Relaxed surfaces of SiB3 (Imma)

Miller indices refer to the conventional cell with roughly a = 8.4 Å, b = 12.6 Å, c = 6.2 Å. A slab's termination, or an adsorbate's site, needn't be the most stable one. Unless it was free, the lattice is the bulk crystal's, which may come from another functional.

A (120) slab (120 B and 40 Si atoms), relaxed in r2SCAN+rVV10 with the first 52 atoms held:
160
Lattice="6.1994 0 0 0 20.8915 0 0 0 26.2599" pbc="T T F"
B 3.084 9.124 11.876
B 3.115 19.57 11.876
B 1.682 8.057 11.997
B 4.487 8.095 12.048
B 1.713 18.541 12.048
B 4.517 18.502 11.997
B 6.184 4.087 12.124
B 0.016 14.533 12.124
B 2.137 6.354 12.164
B 4.062 6.377 12.196
B 2.137 16.823 12.196
B 4.062 16.799 12.164
Si 3.084 3.031 12.26
Si 3.116 13.477 12.26
Si 5.806 0.764 12.464
Si 0.393 11.21 12.464
Si 3.493 0.52 12.648
Si 2.707 10.966 12.648
B 0.962 5.353 12.916
B 5.237 5.377 12.947
Si 6.183 8.699 12.852
B 0.962 15.822 12.947
B 5.237 15.799 12.916
Si 0.016 19.145 12.852
B 3.084 7.643 12.988
B 3.115 18.089 12.988
B 1.387 3.635 13.064
B 4.782 3.674 13.115
B 1.418 14.119 13.115
B 4.812 14.081 13.064
B 6.184 2.606 13.236
B 0.016 13.052 13.236
B 0.016 5.785 14.384
B 6.184 16.231 14.384
B 1.418 4.717 14.505
B 4.782 15.163 14.505
B 3.115 0.748 14.632
B 4.812 4.756 14.556
B 3.084 11.194 14.632
B 1.387 15.202 14.556
B 0.962 3.014 14.672
B 5.237 3.038 14.704
B 0.962 13.484 14.704
B 5.237 13.46 14.672
Si 6.183 10.138 14.768
Si 0.016 20.583 14.768
Si 2.707 7.871 14.972
Si 3.493 18.317 14.972
Si 0.393 7.627 15.156
Si 5.806 18.072 15.156
Si 3.116 5.36 15.36
Si 3.084 15.806 15.36
B 1.699 14.861 6.814
B 4.126 2.61 6.89
B 4.395 14.855 6.87
B 3.071 15.821 6.896
B 5.064 3.845 7.198
B 1.744 13.307 7.192
Si 6.128 15.74 7.152
B 0.139 0.374 7.33
B 2.539 2.503 7.265
B 6.115 10.7 7.332
B 4.34 13.309 7.26
Si 0.351 5.181 7.537
Si 3.208 19.883 7.544
B 2.377 5.177 7.604
Si 3.334 7.013 7.59
Si 5.674 7.285 7.556
Si 3.011 9.279 7.626
Si 2.714 17.653 7.559
Si 0.399 17.916 7.551
B 1.122 1.708 7.837
B 5.394 1.745 7.79
B 3.402 3.888 7.809
B 0.888 12.021 7.81
B 5.206 12.033 7.852
B 3.042 14.243 7.883
B 1.373 10.274 8.024
B 4.863 20.86 8
B 4.675 10.294 8.105
B 1.547 20.829 8.11
B 6.122 9.217 8.209
B 0.067 19.795 8.209
B 0.079 2.147 9.324
B 6.178 12.511 9.332
B 4.849 1.093 9.425
B 1.398 11.422 9.438
B 1.467 1.08 9.515
B 4.769 11.447 9.507
B 3.12 7.446 9.63
B 3.073 17.898 9.607
B 5.251 20.23 9.64
B 0.939 9.7 9.661
B 5.217 9.726 9.712
Si 6.196 16.741 9.682
B 1.005 20.233 9.705
Si 0.008 6.317 9.755
Si 3.564 4.182 9.891
Si 2.652 14.562 9.933
Si 5.897 3.962 10.148
Si 0.305 14.384 10.132
Si 3.086 12.176 10.246
Si 3.15 1.786 10.255
B 0.023 0.644 10.434
B 2.126 8.704 10.418
B 6.198 11.024 10.436
B 4.076 19.173 10.403
B 4.062 8.724 10.459
B 4.511 17.438 10.525
B 2.133 19.182 10.454
B 1.697 6.99 10.551
B 4.523 7.023 10.615
B 1.659 17.468 10.603
B 3.115 5.963 10.727
B 3.083 16.412 10.708
B 2.142 2.014 15.412
B 4.07 2.033 15.44
B 2.13 12.478 15.45
B 4.067 12.458 15.413
B 0.031 4.311 15.52
B 6.17 14.751 15.508
B 1.716 0.281 15.602
B 4.52 0.315 15.637
B 4.494 10.735 15.562
B 1.672 10.769 15.622
B 3.08 9.706 15.692
B 3.12 20.129 15.789
B 3.111 2.464 16.891
B 3.116 12.904 16.912
B 1.661 1.403 17.018
B 4.582 11.82 17.007
B 0.058 18.288 17.008
B 4.535 1.431 17.052
B 1.679 11.847 17.072
B 2.187 10.115 17.221
B 4.031 10.086 17.174
B 0.033 7.857 17.265
B 2.128 20.548 17.276
B 4.103 20.563 17.292
Si 2.728 4.353 17.521
Si 3.14 6.658 17.541
Si 5.784 15.026 17.546
Si 6.198 2.347 17.553
Si 0.402 4.575 17.587
Si 0.031 12.799 17.556
Si 3.466 14.789 17.6
B 4.792 8.742 17.748
Si 3.094 17.039 17.651
B 3.099 0.981 17.768
B 3.139 11.417 17.759
B 1.446 8.783 17.85
B 0.928 19.506 17.918
B 5.313 19.513 17.923
B 1.377 17.842 18.036
B 4.857 17.847 18.031
B 0.036 16.863 18.101
B 4.893 7.241 18.213
B 1.384 7.274 18.277
B 0.03 6.361 18.354
B 0.006 18.412 18.867

A (120) slab (120 B and 40 Si atoms), relaxed in r2SCAN+rVV10 with the first 52 atoms held:
160
Lattice="6.1994 0 0 0 20.8915 0 0 0 26.2599" pbc="T T F"
B 3.084 9.124 11.876
B 3.115 19.57 11.876
B 1.682 8.057 11.997
B 4.487 8.095 12.048
B 1.713 18.541 12.048
B 4.517 18.502 11.997
B 6.184 4.087 12.124
B 0.016 14.533 12.124
B 2.137 6.354 12.164
B 4.062 6.377 12.196
B 2.137 16.823 12.196
B 4.062 16.799 12.164
Si 3.084 3.031 12.26
Si 3.116 13.477 12.26
Si 5.806 0.764 12.464
Si 0.393 11.21 12.464
Si 3.493 0.52 12.648
Si 2.707 10.966 12.648
B 0.962 5.353 12.916
B 5.237 5.377 12.947
Si 6.183 8.699 12.852
B 0.962 15.822 12.947
B 5.237 15.799 12.916
Si 0.016 19.145 12.852
B 3.084 7.643 12.988
B 3.115 18.089 12.988
B 1.387 3.635 13.064
B 4.782 3.674 13.115
B 1.418 14.119 13.115
B 4.812 14.081 13.064
B 6.184 2.606 13.236
B 0.016 13.052 13.236
B 0.016 5.785 14.384
B 6.184 16.231 14.384
B 1.418 4.717 14.505
B 4.782 15.163 14.505
B 3.115 0.748 14.632
B 4.812 4.756 14.556
B 3.084 11.194 14.632
B 1.387 15.202 14.556
B 0.962 3.014 14.672
B 5.237 3.038 14.704
B 0.962 13.484 14.704
B 5.237 13.46 14.672
Si 6.183 10.138 14.768
Si 0.016 20.583 14.768
Si 2.707 7.871 14.972
Si 3.493 18.317 14.972
Si 0.393 7.627 15.156
Si 5.806 18.072 15.156
Si 3.116 5.36 15.36
Si 3.084 15.806 15.36
B 1.63 14.902 6.78
B 3.019 15.815 6.796
B 4.12 2.615 6.893
B 4.369 14.934 6.98
B 5.046 3.863 7.19
B 1.632 13.362 7.161
B 0.129 0.371 7.331
B 2.531 2.504 7.263
B 6.087 10.727 7.338
Si 6.113 15.71 7.31
B 4.354 13.378 7.378
Si 0.338 5.197 7.523
Si 2.705 17.643 7.53
Si 0.389 17.92 7.548
Si 3.197 19.876 7.54
B 2.365 5.189 7.591
Si 3.322 7.027 7.59
Si 5.662 7.301 7.557
Si 2.994 9.297 7.628
B 1.114 1.707 7.836
B 5.382 1.742 7.79
B 3.387 3.895 7.81
B 0.861 12.047 7.822
B 2.976 14.294 7.789
B 5.197 12.065 7.898
B 1.355 10.3 8.012
B 4.854 20.856 8.004
B 4.656 10.313 8.117
B 1.539 20.828 8.108
B 6.107 9.236 8.203
B 0.059 19.793 8.216
B 0.073 2.147 9.321
B 4.843 1.092 9.426
B 1.395 11.429 9.44
B 6.179 12.509 9.363
B 1.463 1.08 9.513
B 4.766 11.451 9.534
B 3.119 7.444 9.629
B 3.074 17.893 9.594
B 5.247 20.231 9.644
B 0.94 9.707 9.654
B 5.213 9.73 9.714
Si 0.003 16.757 9.697
B 1.003 20.234 9.706
Si 0.008 6.316 9.753
Si 3.563 4.183 9.891
Si 2.65 14.555 9.918
Si 5.894 3.962 10.148
Si 0.314 14.38 10.14
Si 3.146 1.784 10.258
Si 3.079 12.162 10.267
B 0.02 0.646 10.434
B 2.127 8.705 10.413
B 0.002 11.022 10.444
B 4.074 19.171 10.4
B 4.061 8.723 10.458
B 4.511 17.437 10.527
B 2.133 19.182 10.451
B 1.696 6.991 10.55
B 4.522 7.023 10.614
B 1.669 17.466 10.604
B 3.115 5.964 10.727
B 3.089 16.406 10.7
B 2.142 2.015 15.412
B 4.07 2.033 15.439
B 2.131 12.479 15.449
B 4.066 12.459 15.412
B 0.03 4.309 15.519
B 6.17 14.752 15.507
B 1.716 0.281 15.601
B 4.52 0.315 15.636
B 4.494 10.736 15.563
B 1.672 10.771 15.622
B 3.079 9.704 15.697
B 3.12 20.129 15.789
B 3.11 2.465 16.891
B 3.116 12.907 16.91
B 1.66 1.404 17.017
B 4.582 11.823 17.006
B 0.059 18.287 17.007
B 4.535 1.431 17.052
B 1.68 11.85 17.07
B 2.183 10.119 17.226
B 4.034 10.089 17.178
B 0.04 7.87 17.258
B 2.128 20.548 17.275
B 4.102 20.563 17.291
Si 2.725 4.351 17.523
Si 5.786 15.026 17.547
Si 6.196 2.352 17.552
Si 0.405 4.577 17.586
Si 3.144 6.641 17.564
Si 0.032 12.798 17.555
Si 3.469 14.79 17.598
B 4.815 8.756 17.747
Si 3.094 17.04 17.653
B 3.098 0.982 17.766
B 3.139 11.42 17.758
B 1.428 8.797 17.854
B 0.928 19.506 17.917
B 5.314 19.513 17.922
B 1.378 17.843 18.037
B 4.858 17.847 18.03
B 0.038 16.863 18.101
B 4.895 7.243 18.193
B 0.036 6.369 18.341
B 1.395 7.28 18.27
B 0.007 18.413 18.866

A (120) slab (120 B and 40 Si atoms), relaxed in r2SCAN+rVV10:
160
Lattice="6.1994 0 0 0 20.8915 0 0 0 25.1118" pbc="T T F"
B 3.053 9.201 6.718
B 3.146 19.647 6.718
B 1.682 8.292 6.763
B 4.518 18.737 6.763
B 4.391 8.309 6.871
B 1.808 18.755 6.871
B 1.643 6.78 7.224
B 4.556 17.226 7.224
B 6.148 4.162 7.35
Si 6.136 9.025 7.33
B 0.051 14.608 7.35
Si 0.064 19.47 7.33
B 4.45 6.8 7.361
B 1.75 17.246 7.361
Si 3.498 0.545 7.506
Si 2.701 10.991 7.506
Si 5.816 0.801 7.557
Si 3.068 2.779 7.552
Si 0.384 11.247 7.557
Si 3.131 13.225 7.552
B 3.031 7.705 7.757
B 3.169 18.151 7.757
B 0.898 5.468 7.886
B 5.248 5.485 7.947
B 0.951 15.931 7.947
B 5.301 15.914 7.886
B 1.418 3.738 8.025
B 4.782 14.184 8.025
B 4.713 3.749 8.109
B 1.486 14.195 8.109
B 6.185 2.684 8.191
B 0.014 13.13 8.191
B 0.01 5.873 9.426
B 6.189 16.319 9.426
B 1.433 4.808 9.484
B 4.766 15.253 9.484
B 3.133 0.752 9.568
B 0.99 3.082 9.638
B 4.798 4.824 9.561
B 3.066 11.198 9.568
B 5.209 13.528 9.638
B 1.402 15.27 9.561
B 5.231 3.089 9.695
Si 0.01 10.069 9.693
B 0.968 13.535 9.695
Si 6.189 20.514 9.693
Si 2.669 7.878 9.904
Si 3.53 18.323 9.904
Si 0.351 7.718 10.188
Si 5.849 18.163 10.188
Si 3.115 5.49 10.336
Si 3.085 15.935 10.336
B 2.143 2.029 10.364
B 4.075 2.042 10.426
B 2.125 12.487 10.426
B 4.056 12.475 10.364
B 1.687 0.307 10.49
B 0.028 4.365 10.458
B 4.512 10.753 10.49
B 6.171 14.811 10.458
B 4.522 0.325 10.595
B 1.677 10.77 10.595
B 3.102 9.717 10.684
B 3.097 20.163 10.684
B 3.075 2.449 11.845
B 3.125 12.895 11.845
B 1.663 1.386 11.935
B 4.536 11.832 11.935
B 4.468 1.406 12.029
B 1.731 11.852 12.029
B 4.101 10.126 12.122
B 2.099 20.571 12.122
B 0.056 7.832 12.166
B 2.169 10.139 12.186
B 6.144 18.277 12.166
B 4.031 20.584 12.186
Si 3.123 6.817 12.306
Si 3.076 17.263 12.306
Si 0.394 4.542 12.464
Si 5.805 14.988 12.464
Si 2.705 4.277 12.648
Si 3.494 14.723 12.648
Si 6.176 2.002 12.806
Si 0.024 12.448 12.806
B 3.044 0.987 12.946
B 5.268 9.126 12.926
B 3.155 11.433 12.946
B 0.931 19.572 12.926
B 1.001 9.139 12.99
B 5.198 19.585 12.99
B 4.831 7.413 13.083
B 1.368 17.859 13.083
B 1.436 7.433 13.177
B 4.763 17.878 13.177
B 0.025 6.37 13.267
B 6.174 16.816 13.267
B 0.003 9.548 14.428
B 6.197 19.994 14.428
B 4.777 8.495 14.516
B 1.422 18.94 14.516
B 1.413 8.512 14.622
B 4.787 18.958 14.622
B 3.072 4.454 14.654
B 0.957 6.79 14.748
B 5.224 6.778 14.686
B 3.128 14.9 14.654
B 0.975 17.223 14.686
B 5.243 17.236 14.748
Si 6.185 3.329 14.775
Si 0.015 13.775 14.775
Si 2.749 1.101 14.924
Si 3.45 11.547 14.924
Si 0.43 0.941 15.208
Si 5.769 11.387 15.208
B 4.068 5.73 15.417
Si 3.11 9.196 15.419
B 2.131 16.176 15.417
Si 3.089 19.642 15.419
B 2.11 5.737 15.473
B 6.166 8.067 15.544
B 4.09 16.183 15.473
B 0.034 18.513 15.544
B 1.666 4.011 15.628
B 4.501 3.995 15.551
B 1.698 14.44 15.551
B 4.533 14.457 15.628
B 3.089 2.946 15.686
B 3.11 13.392 15.686
B 3.114 6.135 16.921
B 3.085 16.581 16.921
B 4.586 5.07 17.002
B 1.614 15.516 17.002
B 1.682 5.081 17.087
B 4.518 15.527 17.087
B 4.051 3.334 17.165
B 2.201 3.351 17.225
B 2.149 13.779 17.165
B 3.998 13.797 17.225
B 0.069 1.114 17.355
B 6.13 11.56 17.355
Si 0.031 6.04 17.56
Si 3.484 8.018 17.555
Si 5.801 8.274 17.606
Si 6.168 16.486 17.56
Si 2.716 18.464 17.555
Si 0.399 18.72 17.606
B 4.85 2.019 17.751
B 3.151 4.657 17.762
Si 3.036 10.24 17.782
B 1.35 12.465 17.751
B 3.048 15.103 17.762
Si 3.163 20.686 17.782
B 1.457 2.039 17.888
B 4.743 12.485 17.888
B 4.908 0.51 18.241
B 1.292 10.956 18.241
B 1.418 0.528 18.349
B 4.781 10.973 18.349
B 6.153 10.064 18.394
B 0.047 20.51 18.394

A (301) slab (120 B and 40 Si atoms), relaxed in r2SCAN+rVV10:
160
Lattice="11.9694 0 0 5.3938 10.6852 0 0 0 25.2823" pbc="T T F"
Si 4.146 6.234 6.733
B 3.579 0.607 7.139
B 10.836 8.264 7.139
B 1.991 0.081 7.206
B 3.705 2.32 7.236
B 9.651 7.083 7.206
B 12.422 7.605 7.236
B 6.429 3.98 7.39
B 15.131 9.289 7.39
Si 6.99 0.619 7.488
Si 7.712 7.091 7.526
Si 6.518 9.032 7.526
Si 10.451 10.114 7.547
B 2.209 2.948 7.578
B 12.308 5.986 7.578
Si 11.005 1.743 7.69
Si 9.803 3.697 7.69
B 0.971 1.461 7.78
B 5.043 3.152 7.811
B 10.424 5.551 7.78
B 13.768 8.424 7.811
B 6.745 2.468 8.011
B 5.192 4.989 7.993
B 15.476 7.729 7.993
B 13.924 10.252 8.011
B 2.502 1.406 8.107
B 11.064 6.943 8.107
Si 12.956 4.29 8.235
B 6.947 5.352 8.232
B 4.62 9.133 8.232
B 10.204 0.008 8.253
B 7.894 3.763 8.253
B 5.619 2.44 9.371
B 4.689 4.009 9.377
B 14.374 7.721 9.377
B 13.392 9.259 9.371
Si 11.338 3.294 9.627
B 1.504 0.992 9.693
B 7.344 2.856 9.691
B 5.869 5.282 9.68
B 10.245 6.238 9.693
B 16.041 8.202 9.68
B 14.54 10.611 9.691
B 7.537 4.623 9.788
Si 7.52 8.311 9.771
B 16.205 9.988 9.788
Si 4.826 0.674 9.947
Si 2.779 3.96 9.917
Si 13.47 6.039 9.917
Si 11.458 9.347 9.947
Si 5.616 7.139 10.435
B 0.148 0.118 10.516
B 6.018 3.718 10.51
B 8.854 5.422 10.516
B 14.712 9.039 10.51
B 12.331 1.918 10.644
B 10.556 4.801 10.644
B 9.017 7.215 10.568
B 7.216 10.14 10.568
B 2.979 0.761 10.726
B 10.704 7.659 10.726
Si 8.275 1.41 10.777
B 2.067 2.312 10.799
B 11.677 6.146 10.799
Si 6.552 0.349 11.978
B 11.866 1.014 12.028
B 9.54 4.794 12.028
B 8.58 6.312 12.011
B 6.214 10.158 12.011
B 5.538 3.41 12.144
B 14.221 8.75 12.144
B 9.707 7.649 12.212
B 7.915 10.561 12.212
B 2.738 1.642 12.295
B 13.032 2.312 12.268
B 11.224 5.249 12.268
Si 14.654 5.335 12.279
B 11.382 7.047 12.295
Si 6.696 6.406 12.631
Si 5.448 8.433 12.631
Si 10.013 1.081 12.651
Si 8.765 3.108 12.651
B 4.079 2.468 12.987
Si 12.777 4.18 13.003
B 4.237 4.265 13.014
B 14.399 7.203 13.014
B 12.723 7.872 12.987
B 1.24 0.765 13.138
B 5.754 1.866 13.07
B 9.923 6.105 13.138
B 12.94 9.638 13.07
B 6.881 3.202 13.272
B 5.921 4.721 13.255
B 15.564 8.501 13.255
Si 8.909 9.165 13.305
B 14.641 10.042 13.272
B 3.784 3.369 14.484
B 13.394 7.203 14.484
Si 7.186 8.105 14.505
B 4.757 1.855 14.556
B 4.905 4.714 14.638
B 15.1 7.597 14.638
B 12.482 8.753 14.556
B 6.444 2.299 14.714
B 13.638 10.059 14.714
B 0.749 0.475 14.772
Si 9.845 2.375 14.847
B 6.607 4.093 14.766
B 9.443 5.797 14.772
B 15.313 9.397 14.766
Si 4.003 0.167 15.335
Si 10.635 8.841 15.335
Si 1.991 3.476 15.365
Si 12.682 5.554 15.365
Si 7.941 1.204 15.511
B 7.924 4.891 15.494
B 16.619 10.212 15.494
B 11.389 1.313 15.602
B 5.216 3.277 15.589
B 9.592 4.233 15.602
B 8.117 6.659 15.591
B 13.957 8.523 15.589
B 6.314 9.588 15.591
Si 4.123 6.22 15.655
B 2.069 0.256 15.912
B 1.087 1.793 15.905
B 10.772 5.505 15.905
B 9.842 7.074 15.912
Si 14.475 5.225 17.048
B 7.567 5.752 17.029
B 5.257 9.506 17.029
B 10.841 0.382 17.05
B 8.514 4.163 17.05
B 4.397 2.572 17.175
B 12.959 8.108 17.175
B 11.955 1.785 17.29
B 10.269 4.525 17.29
B 8.716 7.047 17.271
B 6.931 9.948 17.271
B 1.693 1.09 17.471
B 5.037 3.964 17.502
B 10.418 6.363 17.471
B 14.49 8.053 17.502
Si 5.658 5.818 17.592
Si 4.456 7.772 17.592
B 3.153 3.528 17.704
B 13.252 6.567 17.704
Si 10.404 10.085 17.735
Si 8.943 0.483 17.756
Si 7.749 2.424 17.756
Si 8.471 8.896 17.794
B 0.33 0.226 17.893
B 9.032 5.535 17.893
B 3.039 1.91 18.046
B 11.756 7.195 18.046
B 4.625 1.25 18.144
B 5.81 2.431 18.076
B 11.882 8.908 18.144
B 13.47 9.433 18.076
Si 11.315 3.28 18.55

A (301) slab (120 B and 40 Si atoms), relaxed in r2SCAN+rVV10:
160
Lattice="11.9694 0 0 5.3938 10.6852 0 0 0 25.2823" pbc="T T F"
Si 10.589 10.199 6.442
B 3.636 0.612 6.705
B 10.866 8.312 6.705
B 2.388 1.594 6.81
Si 4.133 6.226 6.757
B 11.181 6.756 6.81
B 3.746 2.353 7.141
B 12.471 7.627 7.141
B 2.056 0.044 7.172
B 9.648 7.158 7.172
Si 6.974 0.609 7.259
B 6.464 3.958 7.397
B 15.128 9.33 7.397
Si 7.725 7.094 7.521
Si 6.526 9.041 7.521
Si 11.089 1.769 7.684
B 2.211 2.924 7.676
Si 9.864 3.759 7.684
B 12.288 5.998 7.676
B 5.051 3.147 7.798
B 13.767 8.433 7.798
B 1.142 1.423 7.921
B 10.467 5.721 7.921
B 6.739 2.417 7.996
B 5.217 4.982 7.986
B 15.48 7.755 7.986
B 13.876 10.269 7.996
B 10.187 0.053 8.244
B 7.925 3.727 8.244
B 6.981 5.335 8.234
B 16.59 9.171 8.234
Si 13.003 4.319 8.403
B 5.603 2.407 9.367
B 4.705 4 9.371
B 14.373 7.74 9.371
B 13.355 9.259 9.367
B 1.455 1.009 9.64
B 10.238 6.187 9.64
B 7.333 2.823 9.672
Si 11.313 3.279 9.651
B 5.888 5.271 9.673
B 16.04 8.224 9.673
B 14.506 10.616 9.672
B 7.549 4.591 9.788
Si 7.518 8.31 9.773
B 16.182 10.012 9.788
Si 4.86 0.641 10.039
Si 2.834 4.003 10.042
Si 13.532 6.069 10.042
Si 11.444 9.393 10.039
Si 5.613 7.137 10.413
B 0.124 0.136 10.524
B 6.021 3.7 10.501
B 8.859 5.392 10.524
B 9.029 7.184 10.535
B 14.698 9.05 10.501
B 7.194 10.165 10.535
B 2.968 0.77 10.697
B 12.312 1.91 10.661
B 10.541 4.787 10.661
B 10.707 7.645 10.697
Si 8.243 1.39 10.785
B 2.06 2.297 10.777
B 11.66 6.147 10.777
Si 6.536 0.339 12.027
B 11.861 1.011 12.049
B 9.535 4.79 12.049
B 8.576 6.306 11.997
B 6.206 10.157 11.997
B 5.545 3.399 12.146
B 14.214 8.761 12.146
B 9.701 7.644 12.173
B 7.908 10.558 12.173
B 2.743 1.636 12.284
B 13.034 2.299 12.261
B 11.214 5.257 12.261
Si 14.663 5.341 12.286
B 11.378 7.054 12.284
Si 6.699 6.411 12.622
Si 5.454 8.433 12.622
Si 10.007 1.081 12.66
Si 8.762 3.103 12.66
B 4.083 2.461 12.998
Si 12.767 4.174 12.996
B 4.247 4.257 13.021
B 14.396 7.216 13.021
B 12.718 7.879 12.998
B 1.247 0.753 13.136
B 5.76 1.871 13.11
B 9.916 6.116 13.136
B 12.947 9.642 13.11
B 5.926 4.724 13.233
B 15.57 8.504 13.233
B 6.885 3.209 13.285
Si 8.925 9.175 13.255
B 14.648 10.043 13.285
B 3.801 3.368 14.505
B 13.401 7.218 14.505
Si 7.218 8.125 14.497
B 4.754 1.87 14.585
B 4.92 4.727 14.621
B 15.119 7.604 14.621
B 12.493 8.744 14.585
B 6.432 2.33 14.747
B 13.66 10.035 14.747
B 0.763 0.465 14.782
B 6.602 4.122 14.758
B 9.44 5.815 14.782
B 15.337 9.379 14.758
Si 9.848 2.377 14.869
Si 4.017 0.122 15.243
Si 1.929 3.445 15.241
Si 12.627 5.512 15.241
Si 10.601 8.874 15.243
Si 7.943 1.205 15.509
B 7.912 4.923 15.494
B 16.642 10.187 15.494
B 11.39 1.291 15.609
B 5.223 3.328 15.642
B 9.573 4.244 15.609
Si 4.148 6.236 15.631
B 8.128 6.691 15.61
B 14.006 8.506 15.642
B 6.349 9.583 15.61
B 2.106 0.255 15.915
B 1.088 1.774 15.911
B 10.756 5.514 15.911
B 9.858 7.107 15.915
Si 14.428 5.196 16.879
B 10.84 0.344 17.048
B 8.48 4.18 17.048
B 7.536 5.787 17.038
B 5.274 9.462 17.038
B 11.95 1.76 17.297
B 10.244 4.532 17.297
B 8.722 7.097 17.286
B 6.978 9.93 17.286
B 4.994 3.794 17.361
B 14.319 8.091 17.361
B 1.694 1.081 17.485
B 10.41 6.367 17.485
B 3.173 3.516 17.606
Si 5.597 5.755 17.598
B 13.25 6.59 17.606
Si 4.372 7.746 17.598
Si 8.935 0.473 17.761
Si 7.736 2.42 17.761
B 0.333 0.185 17.885
B 8.997 5.557 17.885
Si 8.487 8.906 18.023
B 2.99 1.888 18.141
B 5.813 2.356 18.11
B 11.715 7.161 18.141
B 13.405 9.471 18.11
B 4.28 2.758 18.472
Si 11.328 3.288 18.526
B 13.073 7.921 18.472
B 4.595 1.202 18.578
B 11.825 8.903 18.578
Si 10.266 10 18.84

A (110) slab (72 B and 24 Si atoms), relaxed in r2SCAN+rVV10 with the first 40 atoms held:
96
Lattice="6.1994 0 0 3.0997 7.5361 0 0 0 34.6027" pbc="T T F"
B 7.912 5.039 13.308
B 4.517 5.092 13.343
Si 3.493 2.132 13.698
B 3.115 4.126 13.813
B 9.283 7.505 13.837
Si 5.806 1.963 13.952
B 7.881 6.539 14.307
B 4.487 6.592 14.342
Si 6.183 7.429 14.899
B 2.137 4.989 15.031
B 4.062 5.021 15.053
B 3.084 6.479 15.379
B 6.184 2.838 15.747
B 5.237 4.328 16.095
B 7.162 4.295 16.073
Si 3.084 1.887 16.227
B 1.387 2.724 16.784
B 4.782 2.778 16.82
Si 8.906 7.354 17.174
B 6.184 1.811 17.289
B 6.215 5.191 17.314
Si 6.593 7.185 17.429
B 7.617 4.224 17.783
B 4.812 4.278 17.818
Si 3.116 5.115 18.376
B 5.237 2.707 18.53
B 7.162 2.674 18.508
B 6.215 4.165 18.855
B 3.115 0.523 19.224
B 2.137 1.981 19.549
B 4.062 2.014 19.571
Si 3.116 7.109 19.703
B 1.713 0.41 20.261
B 4.517 0.464 20.296
Si 6.593 5.04 20.65
B 3.084 2.877 20.79
B 6.215 7.033 20.765
Si 2.707 4.87 20.905
B 1.682 1.91 21.259
B 4.487 1.964 21.295
B 6.238 3.184 6.984
B 4.88 3.915 7.627
B 7.593 3.93 7.673
Si 6.238 5.369 7.669
Si 3.138 4.65 8.015
B 0.969 2.282 8.117
B 5.324 2.265 8.103
B 6.266 3.618 8.82
B 6.217 7.296 8.77
B 4.094 1.339 8.965
B 2.19 1.363 8.968
Si 3.124 6.496 9.236
B 7.631 7.324 9.811
B 4.797 7.386 9.813
B 3.149 2.259 10.254
B 6.198 6.454 10.373
Si 3.414 4.258 10.497
Si 5.704 4.509 10.472
B 4.543 1.313 10.744
B 1.741 1.371 10.755
Si 6.242 2.22 11.324
B 7.187 7.332 11.539
B 5.235 7.372 11.551
B 3.137 1.284 11.833
B 3.103 5.133 12.281
B 4.065 6.647 12.607
B 8.338 6.613 12.595
Si 6.227 4.131 12.836
Si 6.172 2.872 21.766
B 2.135 0.355 21.995
B 4.061 0.389 22.008
B 3.096 1.869 22.322
B 3.062 5.718 22.769
B 4.064 7.166 23.051
B 8.312 7.206 23.064
Si 6.156 4.782 23.278
B 4.459 5.631 23.848
B 7.856 5.69 23.859
Si 6.695 2.493 24.131
Si 2.785 2.744 24.106
B 6.201 0.549 24.229
B 3.05 4.743 24.348
B 4.502 7.152 24.789
B 7.867 7.215 24.792
Si 3.075 0.506 25.366
B 4.01 5.639 25.635
B 8.305 5.663 25.638
B 6.133 3.384 25.783
B 3.082 7.242 25.833
B 5.231 4.72 26.486
B 7.075 4.737 26.499
Si 3.062 2.353 26.588
Si 6.161 1.633 26.934
B 4.806 3.073 26.93
B 1.319 3.087 26.976
B 6.16 3.818 27.619

A (010) slab (72 B and 24 Si atoms), relaxed in r2SCAN+rVV10 with the first 36 atoms held:
96
Lattice="6.1994 0 0 0 8.3523 0 0 0 32.5396" pbc="T T F"
Si 3.493 1.935 13.133
Si 5.806 2.241 13.133
Si 5.806 6.111 13.133
Si 3.493 6.417 13.133
Si 0.016 0 14.331
Si 3.084 4.176 14.331
B 3.115 0.926 14.856
B 6.184 3.25 14.856
B 6.184 5.102 14.856
B 3.115 7.426 14.856
B 1.713 0 15.337
B 1.387 4.176 15.337
B 4.517 0 15.401
B 4.782 4.176 15.401
B 2.137 1.462 16.25
B 4.062 1.462 16.289
B 0.962 2.714 16.25
B 5.237 2.714 16.289
B 0.962 5.639 16.25
B 5.237 5.639 16.289
B 2.137 6.89 16.25
B 4.062 6.89 16.289
B 1.682 0 17.139
B 1.418 4.176 17.139
B 4.487 0 17.203
B 4.812 4.176 17.203
B 3.084 0.926 17.683
B 0.016 3.25 17.683
B 0.016 5.102 17.683
B 3.084 7.426 17.683
Si 6.183 0 18.209
Si 3.116 4.176 18.209
Si 2.707 1.935 19.406
Si 0.393 2.241 19.406
Si 0.393 6.111 19.406
Si 2.707 6.417 19.406
Si 1.718 2.241 7.623
Si 1.718 6.111 7.623
Si 3.052 4.176 7.836
Si 0.06 0 7.897
B 2.879 0.88 8.601
B 0.164 3.268 8.583
B 0.164 5.085 8.583
B 2.879 7.473 8.601
B 4.421 0 8.893
B 4.854 4.176 8.867
B 1.513 4.176 9.242
B 1.543 0 9.298
B 4.042 1.448 9.895
B 5.223 2.717 9.884
B 5.223 5.635 9.884
B 4.042 6.904 9.895
B 2.116 1.454 10.106
B 0.955 2.708 10.091
B 0.955 5.645 10.091
B 2.116 6.898 10.106
B 4.53 0 10.782
B 4.741 4.176 10.761
B 1.723 0 11.035
B 1.36 4.176 10.996
B 3.162 0.923 11.414
B 6.116 3.257 11.394
B 6.116 5.096 11.394
B 3.162 7.43 11.414
Si 6.194 0 11.935
Si 3.082 4.176 11.928
Si 0.005 0 20.604
Si 3.117 4.176 20.612
B 3.037 0.923 21.125
B 0.084 3.257 21.146
B 0.084 5.096 21.146
B 3.037 7.43 21.125
B 4.476 0 21.505
B 4.839 4.176 21.543
B 1.669 0 21.758
B 1.458 4.176 21.779
B 4.083 1.454 22.434
B 5.244 2.708 22.448
B 5.244 5.645 22.448
B 4.083 6.898 22.434
B 2.157 1.448 22.645
B 2.157 6.904 22.645
B 0.977 2.717 22.655
B 0.977 5.635 22.655
B 4.657 0 23.241
B 4.686 4.176 23.298
B 1.779 0 23.647
B 1.346 4.176 23.672
B 3.32 0.88 23.938
B 3.32 7.473 23.938
B 6.035 3.268 23.956
B 6.035 5.085 23.956
Si 6.139 0 24.642
Si 3.147 4.176 24.704
Si 4.482 2.241 24.916
Si 4.482 6.111 24.916
